Relaxed crystal structures

CaMnPb (P4/nmm), relaxed in r2SCAN:
{"group": "P4/nmm", "origin": 2, "cell": {"a": 4.555, "c": 7.518}, "sites": [["Ca", "2c", 0.25, 0.25, 0.325], ["Mn", "2a", 0.75, 0.25, 0], ["Pb", "2c", 0.25, 0.25, 0.7666]]}

BaMnPb (P4/nmm), relaxed in r2SCAN:
{"group": "P4/nmm", "origin": 2, "cell": {"a": 4.886, "c": 8.11}, "sites": [["Ba", "2c", 0.25, 0.25, 0.3208], ["Mn", "2a", 0.75, 0.25, 0], ["Pb", "2c", 0.25, 0.25, 0.7983]]}

MgMnPb (P4/nmm), relaxed in r2SCAN:
{"group": "P4/nmm", "origin": 2, "cell": {"a": 4.353, "c": 6.971}, "sites": [["Mg", "2c", 0.25, 0.25, 0.3086], ["Mn", "2a", 0.75, 0.25, 0], ["Pb", "2c", 0.25, 0.25, 0.7336]]}

MgMnBi (P21/m), relaxed in r2SCAN:
{"group": "P2_1/m", "cell": {"a": 4.501, "b": 4.395, "c": 6.864, "beta": 92.27}, "sites": [["Mg", "2e", 0.2494, 0.25, 0.2076], ["Mn", "2e", 0.7262, 0.25, 0.4996], ["Bi", "2e", 0.2275, 0.25, 0.7713]]}

AcMnSi (P4/nmm), relaxed in r2SCAN:
{"group": "P4/nmm", "origin": 2, "cell": {"a": 4.284, "c": 8.037}, "sites": [["Ac", "2c", 0.25, 0.25, 0.3215], ["Mn", "2a", 0.75, 0.25, 0], ["Si", "2c", 0.25, 0.25, 0.8257]]}

AcMnSi (I41md), relaxed in r2SCAN:
{"group": "I4_1md", "cell": {"a": 4.475, "c": 15.198}, "sites": [["Ac", "4a", 0, 0, 0], ["Mn", "4a", 0, 0, 0.5833], ["Si", "4a", 0, 0, 0.4157]]}

AcMnSi (P63/mmc), relaxed in r2SCAN:
{"group": "P6_3/mmc", "cell": {"a": 4.389, "c": 9.118}, "sites": [["Ac", "2a", 0, 0, 0], ["Mn", "2c", "1/3", "2/3", 0.25], ["Si", "2d", "1/3", "2/3", 0.75]]}
